Relaxed point defects in BeAl2SiN4 (I-42m)

Each is one defect in a periodic cell, named by the atoms that it adds and removes. Nearby atoms may have rearranged, and its site needn't be the most stable one. Unless it was free, the lattice is the bulk crystal's, which may come from another functional.

One interstitial Si atom (Al24Be12N48Si13, charge +3, atomic moments summing to 0.4 μB), loosely relaxed in r2SCAN:
97
Lattice="-6.3304 -6.3304 -4.2229 6.3304 -6.3304 -4.2229 4.2203 -4.2203 8.4458" pbc="T T T"
Al -0.019 -10.544 -6.333
N 1.02 -11.638 -5.194
N -1.028 -9.459 -5.208
N 3.367 -9.456 -5.239
Be 1.757 -10.588 -4.153
Si -4.195 -8.422 -4.223
Si -0.023 -8.422 -4.229
Si 4.247 -8.178 -4.238
N 5.187 -9.513 -3.27
N -3.248 -5.286 -3.302
N 3.246 -11.513 -3.21
N 1.007 -9.464 -3.234
N -1.039 -7.398 -3.235
N 3.179 -7.374 -3.214
N 5.25 -5.252 -3.221
N 1.006 -5.234 -3.217
Al -2.102 -4.238 -2.424
Al -2.103 -8.477 -2.15
Al 2.135 -12.735 -2.11
Al -0.016 -10.573 -2.089
Al 2.087 -8.427 -2.098
Al 6.36 -8.424 -2.069
Al -4.242 -6.342 -2.138
Al -0.012 -6.338 -2.116
Al 4.224 -6.294 -2.08
Al 2.122 -4.217 -2.122
Al 4.211 -10.529 -1.81
N -3.209 -7.447 -1.068
N 1.122 -11.584 -1.018
N -1.079 -9.523 -0.993
N 5.284 -7.375 -0.996
N 1.066 -7.331 -0.99
N -1.286 -5.334 -1.008
N 3.13 -5.293 -0.983
N 1.088 -3.129 -0.983
N 3.159 -13.741 -0.933
N 5.334 -11.624 -0.943
N 3.092 -9.467 -0.919
Be 4.244 -16.826 -0.001
Si 2.112 -14.767 0.02
Be 0.014 -12.672 -0.01
Si -2.099 -10.556 -0.004
Si 2.084 -10.565 0.035
Si 6.351 -10.567 0.035
Be 0.034 -8.474 0.005
Be 4.203 -8.415 0.049
Si 6.297 -6.352 0.015
Si 2.123 -6.332 -0.004
Si -2.118 -4.248 -0.019
Be 4.214 -4.218 -0.004
Be 4.207 -12.695 0.051
Si -2.281 -6.697 0.147
Be 0.325 -4.138 0.065
N 5.321 -13.761 1.014
N -1.063 -11.578 0.973
N 3.144 -11.58 0.994
N 7.385 -11.591 1.01
N 1.074 -9.529 0.996
N 5.311 -9.535 0.99
N -0.986 -7.421 1.001
N 7.349 -7.359 0.97
N 3.13 -7.349 0.995
N 1.086 -5.278 0.977
N 5.297 -5.303 0.982
N 3.132 -3.15 0.969
N 1.052 -1.101 0.978
Al 2.106 -12.662 2.106
Al 6.319 -12.646 2.087
Al 4.226 -10.557 2.114
Al -0.011 -10.544 2.109
Al 8.448 -10.504 2.084
Al -2.139 -8.435 2.111
Al 2.111 -8.447 2.111
Al 6.335 -8.44 2.105
Al 0.027 -6.337 2.11
Al 4.224 -6.332 2.111
Al 2.141 -4.221 2.125
N 1.026 -11.63 3.226
N 5.274 -11.647 3.248
N -1.049 -9.468 3.227
N 3.204 -9.47 3.233
N 7.419 -9.461 3.24
N 1.035 -7.411 3.238
N 5.27 -7.409 3.216
N 3.202 -5.25 3.231
N 1.005 -3.232 3.223
Be 2.104 -10.58 4.175
Be 6.309 -10.503 4.214
Si -0.032 -8.436 4.181
Si 4.256 -8.436 4.18
Be 2.131 -6.303 4.187
Be 2.096 -2.14 4.221
N 3.245 -7.378 5.154
N 7.408 -7.411 5.214
N 3.197 -3.195 5.186
Al 4.247 -6.314 6.307
N 3.188 -5.234 7.426

N in place of one Be atom (Al24Be11N49Si12, charge +1), loosely relaxed in r2SCAN:
96
Lattice="-6.3304 -6.3304 -4.2229 6.3304 -6.3304 -4.2229 4.2203 -4.2203 8.4458" pbc="T T T"
Al 0.023 -10.587 -6.378
N -1.022 -9.51 -5.253
N 1.02 -11.65 -5.233
N 3.199 -9.444 -5.217
N 6.014 -6.386 -4.259
Be 2.088 -10.566 -4.216
Si -4.181 -8.475 -4.223
Si -0.012 -8.465 -4.238
Be 2.055 -6.332 -4.225
Si 4.138 -8.473 -4.142
N 5.191 -5.37 -3.323
N 3.182 -11.629 -3.246
N -3.156 -9.501 -3.241
N 1.013 -9.488 -3.244
N 5.229 -9.463 -3.229
N -1.031 -7.43 -3.248
N 3.133 -7.422 -3.214
N -3.187 -5.23 -3.237
N 1.011 -5.241 -3.236
Al 2.099 -12.659 -2.125
Al -0.011 -10.562 -2.109
Al 4.209 -10.567 -2.105
Al 2.063 -8.462 -2.091
Al 6.322 -8.479 -2.072
Al -2.104 -8.449 -2.109
Al 4.16 -6.392 -2.073
Al -4.198 -6.328 -2.113
Al -0.014 -6.334 -2.12
Al -2.104 -4.206 -2.112
Al 2.096 -4.228 -2.112
N 3.122 -13.757 -0.997
N 1.079 -11.587 -0.986
N 5.297 -11.587 -0.984
N -1.074 -9.522 -0.98
N 3.131 -9.53 -0.998
N -3.125 -7.358 -0.986
N 5.294 -7.369 -0.988
N 1.069 -7.349 -0.987
N -1.085 -5.288 -0.999
N 3.132 -5.303 -0.996
N 1.081 -3.13 -0.981
Be 4.214 -12.662 0.001
Si 2.112 -10.555 -0.003
Si 6.316 -10.562 0.008
Si -2.103 -10.541 0.003
Be -4.224 -8.434 -0.008
Be 0.002 -8.431 0.002
Be 4.199 -8.449 0.002
Si -2.106 -6.317 -0.011
Si 2.098 -6.327 0.001
Si 6.324 -6.336 -0.009
Be -0.001 -4.225 -0.005
Be 4.234 -4.241 -0.007
N 5.302 -13.75 0.976
N -1.08 -11.559 1.008
N 3.135 -11.584 0.985
N 7.354 -11.582 1.006
N -3.132 -9.518 0.995
N 1.109 -9.516 0.973
N 5.282 -9.53 0.984
N 7.348 -7.361 0.98
N -1.075 -7.321 0.967
N 3.135 -7.348 0.98
N 1.082 -5.287 0.983
N 5.304 -5.312 0.98
N 1.192 -1.235 1.118
Al 2.116 -12.67 2.103
Al 6.309 -12.658 2.113
Al 0.035 -10.537 2.101
Al 4.2 -10.545 2.119
Al 8.385 -10.487 2.069
Al -2.097 -8.402 2.075
Al 2.113 -8.425 2.109
Al 6.287 -8.424 2.09
Al 0.01 -6.322 2.11
Al 4.211 -6.319 2.108
Al 2.116 -4.219 2.115
N -0.862 -9.28 3.07
N 1.033 -11.645 3.233
N 5.227 -11.64 3.233
N 7.361 -9.465 3.213
N 3.187 -9.448 3.247
N 1.085 -7.352 3.246
N 5.238 -7.397 3.24
N 3.204 -5.234 3.243
N 1.025 -3.219 3.26
Be 2.113 -10.548 4.223
Si 0.049 -8.394 4.207
Si 4.212 -8.418 4.234
Si 8.379 -8.429 4.154
Be 2.132 -6.302 4.223
Be 6.321 -6.32 4.212
N 3.201 -7.367 5.247
N 7.426 -7.443 5.214
Al 4.255 -6.303 6.358
N 3.093 -5.196 7.577

N in place of one Be atom (Al24Be11N49Si12, charge +3), loosely relaxed in r2SCAN:
96
Lattice="-6.3304 -6.3304 -4.2229 6.3304 -6.3304 -4.2229 4.2203 -4.2203 8.4458" pbc="T T T"
N -0.925 -11.735 -7.563
Al 0.051 -10.539 -6.294
N 1.031 -11.625 -5.183
N -1.037 -9.497 -5.217
N 3.276 -9.379 -5.232
Be 2.103 -10.55 -4.171
Si -0.001 -8.446 -4.223
Be 2.08 -6.331 -4.223
Si 4.218 -8.439 -4.138
N -1.039 -7.421 -3.252
N 3.193 -11.624 -3.236
N 1.033 -9.471 -3.241
N 5.258 -9.464 -3.223
N 3.193 -7.398 -3.222
N -3.196 -5.25 -3.218
N 1.015 -5.248 -3.241
Al 2.103 -12.647 -2.115
Al 4.212 -10.558 -2.092
Al -0.009 -10.547 -2.114
Al -2.128 -8.425 -2.124
Al 2.092 -8.448 -2.097
Al 6.274 -8.444 -2.073
Al 4.207 -6.38 -2.068
Al -4.215 -6.275 -2.076
Al -0.01 -6.34 -2.119
Al 2.114 -4.254 -2.124
Al -2.085 -4.209 -2.102
N 3.153 -13.747 -0.997
N 1.073 -11.584 -0.985
N 5.31 -11.578 -0.98
N -1.103 -9.518 -1.013
N 3.127 -9.524 -0.98
N -3.171 -7.355 -1.003
N 1.072 -7.359 -0.991
N 5.304 -7.35 -0.963
N -1.091 -5.313 -0.986
N 3.151 -5.305 -0.989
N 1.069 -3.142 -1.015
Si 2.107 -2.117 -0.091
Be 4.221 -12.633 0.005
Si 2.097 -10.553 0.002
Si 6.326 -10.538 -0.002
Be 4.197 -8.454 0.027
Be -0.016 -8.443 -0.015
Be 8.42 -8.424 -0.017
Si -2.126 -6.332 -0.005
Si 2.099 -6.345 0.004
Si 6.324 -6.324 0.031
Be -0.006 -4.253 -0.001
Be 4.225 -4.239 -0.018
N 0.922 -0.921 0.875
N 5.297 -13.74 1.01
N 3.132 -11.576 0.987
N 7.38 -11.573 0.986
N 1.046 -9.525 0.993
N 5.301 -9.527 0.993
N -1.102 -7.38 0.987
N 3.12 -7.368 0.995
N 7.356 -7.355 0.998
N 1.07 -5.311 0.981
N 5.285 -5.294 0.992
N 3.046 -3.063 0.995
Al 2.133 -12.674 2.1
Al 6.34 -12.626 2.119
Al 0.001 -10.603 2.064
Al 4.212 -10.546 2.116
Al 8.431 -10.497 2.07
Al 2.093 -8.457 2.109
Al -2.165 -8.434 2.068
Al 6.314 -8.435 2.105
Al -0.023 -6.338 2.101
Al 4.204 -6.335 2.106
Al 2.08 -4.217 2.101
N 1.019 -11.63 3.209
N 5.24 -11.635 3.237
N 3.181 -9.461 3.243
N 7.415 -9.484 3.225
N 0.941 -7.487 3.215
N 5.247 -7.409 3.237
N 3.166 -5.249 3.217
N 1.019 -3.165 3.222
N -1.188 -9.626 3.344
Si 8.44 -8.442 4.142
Be 2.134 -10.55 4.218
Si 4.216 -8.437 4.218
Be 2.115 -6.312 4.231
Be 6.316 -6.324 4.164
Si 4.207 -4.219 4.181
Si 0.003 -8.432 4.303
N 7.492 -7.501 5.229
N 3.181 -7.385 5.212
N 5.241 -5.251 5.174
N 3.188 -3.194 5.183
Al 4.268 -6.34 6.288
N 3.3 -5.141 7.568
N 4.22 -4.224 8.441

N in place of one Be atom (Al24Be11N49Si12, charge -1), loosely relaxed in r2SCAN:
96
Lattice="-6.3304 -6.3304 -4.2229 6.3304 -6.3304 -4.2229 4.2203 -4.2203 8.4458" pbc="T T T"
Al 0.022 -10.62 -6.425
N -1.009 -9.527 -5.273
N 1.023 -11.665 -5.248
N 3.166 -9.491 -5.198
Be 2.093 -10.585 -4.237
Si -4.173 -8.466 -4.188
Si -0.012 -8.479 -4.248
Si 4.137 -8.486 -4.16
Be -2.105 -6.334 -4.219
N -3.117 -9.542 -3.252
N 5.095 -5.313 -3.312
N 3.186 -11.643 -3.239
N 1.007 -9.498 -3.245
N 5.228 -9.475 -3.223
N -1.022 -7.443 -3.245
N 3.125 -7.439 -3.211
N -3.143 -5.229 -3.221
N 1 -5.241 -3.223
N -5.085 -7.57 -3.111
Al 2.108 -12.674 -2.122
Al -0.012 -10.572 -2.109
Al 4.224 -10.576 -2.108
Al -2.104 -8.462 -2.108
Al 2.062 -8.472 -2.094
Al 6.361 -8.45 -2.124
Al -4.188 -6.355 -2.139
Al 4.166 -6.391 -2.096
Al -0.016 -6.343 -2.111
Al -2.091 -4.214 -2.085
Al 2.091 -4.216 -2.107
N 3.11 -13.748 -0.978
N 1.08 -11.59 -0.991
N 5.3 -11.594 -0.978
N -1.064 -9.528 -0.975
N 3.138 -9.54 -1.01
N -3.106 -7.363 -0.979
N 1.069 -7.36 -0.982
N 5.298 -7.375 -1.004
N -1.072 -5.303 -0.975
N 3.126 -5.315 -1.002
N 1.092 -3.133 -0.965
Be 4.224 -12.675 -0.001
Si 2.125 -10.564 -0.013
Si 6.325 -10.559 0.011
Si -2.102 -10.529 0.024
Be 4.208 -8.453 -0.014
Be -4.205 -8.449 -0.006
Be -0.005 -8.443 0.025
Si -2.095 -6.346 0.012
Si 2.098 -6.331 0.002
Si 6.33 -6.347 -0.023
Be 4.237 -4.253 -0.01
Be 0.007 -4.223 0.008
N 5.329 -13.753 0.974
N 3.144 -11.591 0.983
N -1.086 -11.545 1.039
N 7.354 -11.544 1.023
N -3.139 -9.507 0.984
N 1.139 -9.529 0.956
N 5.268 -9.523 0.974
N 3.137 -7.352 0.977
N 7.346 -7.366 0.98
N -1.086 -7.35 1.002
N 1.084 -5.3 0.993
N 5.311 -5.326 0.975
Al 2.116 -12.68 2.096
Al 6.329 -12.656 2.115
Al 0.063 -10.531 2.124
Al 4.202 -10.548 2.117
Al 8.416 -10.46 2.149
Al 2.103 -8.424 2.12
Al 6.265 -8.417 2.087
Al 0.014 -6.351 2.132
Al 4.202 -6.314 2.109
Al 2.121 -4.217 2.116
Al -2.094 -8.502 2.19
N -0.694 -9.224 3.043
N 1.063 -11.659 3.238
N 5.226 -11.645 3.232
N 3.194 -9.449 3.248
N 7.286 -9.444 3.224
N 5.218 -7.385 3.243
N 3.219 -5.219 3.249
N 9.293 -11.637 3.281
N 1.16 -7.292 3.28
N 1.02 -3.22 3.251
N 9.885 -10.239 3.817
Be 6.267 -10.541 4.216
Si 0.111 -8.383 4.201
Si 4.204 -8.409 4.248
Si 8.346 -8.43 4.165
Be 2.151 -6.263 4.246
Be 6.31 -6.313 4.239
N 7.377 -7.401 5.207
N 3.216 -7.369 5.275
Al 4.231 -6.275 6.417

N in place of one Be atom (Al24Be11N49Si12, charge -3), loosely relaxed in r2SCAN:
96
Lattice="-6.3304 -6.3304 -4.2229 6.3304 -6.3304 -4.2229 4.2203 -4.2203 8.4458" pbc="T T T"
N -1.339 -11.317 -7.305
N 0.435 -13.089 -7.219
Al 0.02 -10.618 -6.375
N -0.993 -9.458 -5.233
N 3.137 -9.515 -5.198
N 1.036 -11.562 -5.089
Si 4.228 -8.449 -4.271
Be 2.095 -14.752 -4.218
Be -2.055 -10.604 -4.25
Be 2.082 -10.531 -4.202
Si -0.017 -8.433 -4.233
N -3.06 -9.597 -3.307
N 3.204 -7.42 -3.26
N 1.02 -5.274 -3.285
N 3.204 -11.605 -3.221
N 5.262 -9.451 -3.249
N 1.006 -9.418 -3.207
N -1.053 -7.397 -3.247
N -3.203 -5.257 -3.249
N -4.803 -7.849 -3.095
Al 4.288 -6.345 -2.156
Al 2.145 -4.262 -2.195
Al 2.107 -12.64 -2.134
Al -0.027 -10.515 -2.118
Al 4.243 -10.52 -2.126
Al -2.18 -8.409 -2.141
Al 2.118 -8.408 -2.118
Al 6.325 -8.329 -2.124
Al -4.328 -6.316 -2.12
Al -0.019 -6.318 -2.128
Al -2.137 -4.214 -2.129
N 1.119 -3.19 -1.078
N 3.122 -13.724 -1.019
N 5.299 -11.566 -1.001
N 1.074 -11.548 -1.023
N -1.114 -9.486 -0.997
N 3.141 -9.506 -1.005
N -3.152 -7.315 -0.96
N 1.067 -7.338 -0.999
N -1.088 -5.281 -1.007
N 3.124 -5.337 -1.015
N 5.224 -7.375 -0.873
Si 2.259 -2.261 -0.13
Be 4.226 -12.675 -0.027
Si -2.135 -10.519 -0.006
Si 2.115 -10.542 -0.034
Si 6.318 -10.54 -0.002
Be -0.019 -8.42 -0.009
Be 4.195 -8.413 0.024
Si -2.116 -6.301 -0.004
Si 2.096 -6.307 -0.013
Si 6.319 -6.325 0.012
Be 0.011 -4.189 -0.017
N 3.152 -11.584 0.937
N 1.099 -9.527 0.946
N 5.308 -13.752 0.963
N 7.325 -11.568 0.979
N -3.153 -9.501 0.986
N 5.274 -9.529 0.991
N 7.353 -7.355 0.997
N -1.081 -7.316 0.97
N 3.089 -7.34 0.999
N 1.07 -5.273 0.976
N 5.3 -5.305 1.012
Al 2.146 -12.707 2.031
Al 6.325 -12.678 2.104
Al -0.001 -10.553 2.089
Al 4.205 -10.565 2.095
Al 8.442 -10.558 2.114
Al -2.096 -8.435 2.109
Al 2.076 -8.436 2.108
Al 6.308 -8.437 2.09
Al 0.007 -6.317 2.111
Al 4.179 -6.307 2.104
Al 2.084 -4.15 2.08
N 1.078 -11.671 3.143
N -0.867 -9.324 3.06
N 5.239 -11.635 3.22
N 3.172 -9.483 3.204
N 7.391 -9.452 3.206
N 1.07 -7.356 3.243
N 5.207 -7.412 3.199
N 3.168 -5.205 3.224
N 0.995 -3.172 3.26
Be 2.076 -10.566 4.207
Be 6.343 -10.559 4.193
Si 4.201 -8.454 4.19
Si 0.007 -8.446 4.183
Si 8.388 -8.389 4.205
Be 2.102 -6.306 4.212
Be 6.285 -6.292 4.202
N 7.315 -7.321 5.127
N 3.194 -7.44 5.176
N 5.226 -5.23 5.176
Al 4.216 -6.337 6.312
N 3.002 -5.456 7.286

N in place of one Be atom (Al24Be11N49Si12, charge -5), loosely relaxed in r2SCAN:
96
Lattice="-6.3304 -6.3304 -4.2229 6.3304 -6.3304 -4.2229 4.2203 -4.2203 8.4458" pbc="T T T"
N -1.336 -11.321 -7.309
Al 0.015 -10.59 -6.369
N 3.125 -9.517 -5.198
N -0.91 -9.44 -5.222
N 1.04 -11.6 -5.142
Si -3.91 -8.747 -4.496
Be -2.102 -10.55 -4.314
Si 4.207 -8.448 -4.263
Be 2.071 -10.548 -4.226
Si 0.014 -8.415 -4.222
N 3.192 -7.419 -3.252
N 3.188 -11.609 -3.218
N -2.987 -9.66 -3.205
N 5.233 -9.458 -3.241
N 1.024 -9.424 -3.2
N -1.027 -7.388 -3.229
N -3.207 -5.233 -3.245
N 1.063 -5.224 -3.244
N 6.863 -6.867 -3.12
Al 6.375 -8.352 -2.186
Al -4.312 -6.377 -2.187
Al 2.091 -12.64 -2.123
Al -0.038 -10.51 -2.131
Al 4.224 -10.519 -2.12
Al -2.178 -8.413 -2.133
Al 2.117 -8.408 -2.098
Al 0.005 -6.286 -2.124
Al 4.263 -6.342 -2.148
Al -2.139 -4.209 -2.128
Al 2.234 -4.115 -2.073
N 3.127 -13.718 -1.028
N 5.281 -11.569 -1
N 1.067 -11.526 -1.033
N -1.098 -9.485 -0.977
N 3.135 -9.515 -0.985
N -3.157 -7.326 -0.951
N 1.048 -7.347 -0.988
N 3.12 -5.411 -1.001
N -1.114 -5.294 -1.008
N 0.951 -3.216 -1.05
N 5.257 -7.387 -0.919
Be -0.044 -12.614 -0.05
Be 4.196 -12.675 -0.011
Si 2.104 -10.557 -0.001
Si -2.13 -10.526 -0.004
Si 6.299 -10.538 -0.003
Be -0.017 -8.421 -0.014
Be 4.208 -8.414 0.008
Be 8.42 -8.426 0.003
Si -2.133 -6.304 -0.008
Si 2.092 -6.327 -0.004
Si 6.326 -6.337 -0.012
Be -0.032 -4.175 -0.036
N 0.973 -13.63 0.788
N 1.094 -9.505 0.949
N 5.304 -13.738 0.961
N 3.116 -11.615 0.973
N 7.306 -11.568 0.97
N 5.261 -9.53 0.998
N 3.098 -7.354 1.008
N 7.35 -7.362 0.997
N -1.092 -7.308 0.967
N 1.072 -5.282 0.991
N 5.324 -5.323 0.992
N 1.656 -1.656 1.081
Al 6.316 -12.671 2.11
Al 4.178 -10.579 2.106
Al 8.417 -10.553 2.098
Al 0 -10.522 2.116
Al -2.111 -8.418 2.098
Al 2.09 -8.445 2.125
Al 6.299 -8.433 2.102
Al 0 -6.316 2.11
Al 4.18 -6.291 2.09
Al 2.095 -4.138 2.089
Al 2.007 -12.786 2.152
N -0.891 -9.282 3.056
N 5.26 -11.602 3.232
N 1.114 -11.497 3.172
N 3.208 -9.458 3.226
N 7.388 -9.457 3.197
N 1.067 -7.353 3.239
N 5.201 -7.389 3.188
N 3.164 -5.222 3.242
N 0.986 -3.183 3.27
Be 2.076 -10.519 4.193
Be 6.342 -10.519 4.213
Si 0.001 -8.433 4.185
Si 4.234 -8.432 4.219
Si 8.375 -8.374 4.195
Be 2.109 -6.317 4.202
N 3.178 -7.426 5.169
N 5.221 -5.22 5.203
N 3.171 -3.172 5.203
Al 4.187 -6.333 6.337
N 2.947 -5.444 7.28

N in place of one Be atom (Al24Be11N49Si12, charge +2, atomic moments summing to 0.7 μB), loosely relaxed in r2SCAN:
96
Lattice="-6.3304 -6.3304 -4.2229 6.3304 -6.3304 -4.2229 4.2203 -4.2203 8.4458" pbc="T T T"
Al 0.046 -10.568 -6.336
N 1.018 -11.638 -5.196
N -1.03 -9.505 -5.233
N 3.222 -9.435 -5.217
Be 2.094 -10.559 -4.191
Si -0.005 -8.457 -4.227
Be 2.075 -6.344 -4.218
Si 4.172 -8.488 -4.136
N 6.153 -6.504 -4.11
N -1.039 -7.424 -3.254
N 5.348 -5.479 -3.304
N 3.18 -11.636 -3.235
N 1.022 -9.48 -3.236
N 5.236 -9.493 -3.214
N 3.168 -7.427 -3.209
N -3.2 -5.238 -3.243
N 1.015 -5.248 -3.241
Al 2.103 -12.666 -2.108
Al -0.011 -10.551 -2.106
Al 4.207 -10.583 -2.088
Al 2.08 -8.461 -2.088
Al 6.258 -8.481 -2.05
Al -2.131 -8.423 -2.122
Al -4.244 -6.277 -2.121
Al -0.013 -6.337 -2.124
Al -2.104 -4.209 -2.119
Al 2.11 -4.247 -2.123
Al 4.177 -6.402 -2.049
N 3.15 -13.767 -0.99
N 1.077 -11.588 -0.981
N 5.31 -11.589 -0.972
N -1.096 -9.507 -1.003
N 3.138 -9.533 -0.987
N 5.29 -7.369 -0.951
N -3.183 -7.343 -1.02
N 1.077 -7.347 -0.994
N -1.097 -5.299 -1.006
N 3.144 -5.299 -0.987
N 1.062 -3.142 -1.014
Si 2.081 -2.105 -0.083
Be 4.227 -12.659 0.013
Si 2.113 -10.554 -0.001
Si 6.329 -10.555 0.017
Si -2.112 -10.536 -0.02
Be 4.2 -8.457 0.028
Be -0.002 -8.422 -0.019
Be 8.421 -8.426 -0.006
Si -2.13 -6.317 -0.022
Si 2.1 -6.332 0.004
Si 6.32 -6.331 0.024
Be -0.013 -4.248 -0.008
Be 4.225 -4.233 -0.024
N 0.855 -0.986 0.913
N 5.309 -13.746 0.991
N -1.082 -11.565 0.978
N 3.133 -11.583 0.992
N 7.384 -11.571 1.012
N -3.13 -9.518 0.988
N 1.1 -9.504 0.96
N 5.297 -9.535 1.001
N 3.135 -7.352 0.984
N 7.349 -7.361 0.999
N -1.088 -7.327 0.952
N 1.077 -5.29 0.973
N 5.288 -5.293 0.99
N 3.047 -3.057 0.992
Al 2.12 -12.675 2.104
Al 6.33 -12.645 2.118
Al 4.207 -10.551 2.124
Al 0.03 -10.532 2.058
Al 8.444 -10.509 2.1
Al -2.099 -8.405 2.062
Al 2.112 -8.429 2.105
Al 6.311 -8.442 2.113
Al 0.001 -6.32 2.098
Al 4.209 -6.324 2.111
Al 2.09 -4.21 2.106
N -0.871 -9.307 3.088
N 1.005 -11.628 3.211
N 5.237 -11.642 3.239
N 3.183 -9.455 3.243
N 7.406 -9.493 3.233
N 1.066 -7.362 3.233
N 5.247 -7.405 3.242
N 3.189 -5.226 3.222
N 1.018 -3.184 3.241
Be 2.114 -10.543 4.217
Si 8.445 -8.471 4.154
Si 0.05 -8.383 4.214
Si 4.213 -8.429 4.226
Be 2.125 -6.302 4.21
Be 6.321 -6.322 4.186
N 7.489 -7.503 5.226
N 3.19 -7.376 5.224
Al 4.255 -6.322 6.313
N 3.207 -5.232 7.629

N in place of one Be atom (Al24Be11N49Si12, charge -2, atomic moments summing to 0.7 μB), loosely relaxed in r2SCAN:
96
Lattice="-6.3304 -6.3304 -4.2229 6.3304 -6.3304 -4.2229 4.2203 -4.2203 8.4458" pbc="T T T"
N 0.411 -13.069 -7.326
Al -0.006 -10.584 -6.375
N 3.132 -9.52 -5.208
N -1.008 -9.449 -5.221
N 1.02 -11.606 -5.148
Si -4.086 -8.572 -4.32
Si 4.206 -8.454 -4.273
Be 2.099 -14.758 -4.224
Be -2.073 -10.585 -4.237
Be 2.082 -10.55 -4.222
Si -0.009 -8.431 -4.233
N -3.1 -9.556 -3.269
N 5.245 -9.467 -3.259
N 3.197 -7.421 -3.255
N 1.024 -5.262 -3.271
N -3.191 -5.243 -3.262
N 3.193 -11.619 -3.238
N 1.01 -9.439 -3.224
N -1.04 -7.397 -3.244
N -4.901 -7.758 -3.097
N 5.002 -5.003 -3.096
Al 4.253 -6.324 -2.153
Al 2.136 -4.242 -2.176
Al 2.105 -12.648 -2.133
Al -0.019 -10.525 -2.118
Al 4.226 -10.541 -2.13
Al -2.134 -8.419 -2.124
Al 2.113 -8.42 -2.122
Al 6.283 -8.403 -2.13
Al -4.255 -6.279 -2.13
Al -0.008 -6.318 -2.124
Al -2.122 -4.207 -2.129
N 3.119 -13.723 -1.014
N 1.077 -11.553 -1.021
N 5.295 -11.573 -1.004
N -1.099 -9.499 -0.991
N 3.143 -9.512 -1.009
N -3.142 -7.324 -0.985
N 1.073 -7.346 -0.998
N -1.085 -5.285 -1.006
N 3.119 -5.321 -1.001
N 1.113 -3.168 -1.041
N 5.263 -7.364 -0.926
Be 4.22 -12.675 -0.024
Si -2.127 -10.525 0.001
Si 2.116 -10.544 -0.03
Si 6.317 -10.55 -0.005
Be -0.011 -8.427 -0.005
Be 4.21 -8.421 0.006
Si -2.111 -6.311 -0.008
Si 2.099 -6.315 -0.01
Si 6.318 -6.327 0.014
Be 0.005 -4.205 -0.014
N 3.147 -11.581 0.949
N 5.307 -13.749 0.966
N -1.1 -11.559 0.965
N 7.332 -11.567 0.978
N -3.152 -9.504 0.984
N 1.103 -9.527 0.954
N 5.281 -9.524 0.98
N 7.351 -7.357 0.988
N -1.084 -7.328 0.969
N 3.111 -7.346 0.987
N 1.072 -5.284 0.979
N 5.298 -5.302 1
Al 2.131 -12.691 2.047
Al 6.325 -12.672 2.1
Al 4.211 -10.561 2.094
Al 8.441 -10.556 2.12
Al 0 -10.545 2.094
Al -2.102 -8.438 2.117
Al 2.09 -8.434 2.104
Al 6.313 -8.439 2.091
Al 0.004 -6.325 2.108
Al 4.192 -6.314 2.105
Al 2.093 -4.192 2.1
N -0.88 -9.336 3.085
N 1.06 -11.662 3.18
N 5.243 -11.631 3.221
N 3.182 -9.478 3.208
N 7.39 -9.451 3.212
N 1.075 -7.355 3.239
N 5.218 -7.411 3.202
N 3.182 -5.218 3.23
N 0.997 -3.185 3.24
Be 2.097 -10.554 4.208
Be 6.341 -10.552 4.198
Si 0.01 -8.427 4.176
Si 4.21 -8.448 4.195
Si 8.383 -8.384 4.21
Be 2.11 -6.308 4.214
Be 6.289 -6.291 4.206
N 7.317 -7.319 5.142
N 3.201 -7.433 5.182
Al 4.216 -6.33 6.319
N 3.008 -5.448 7.312
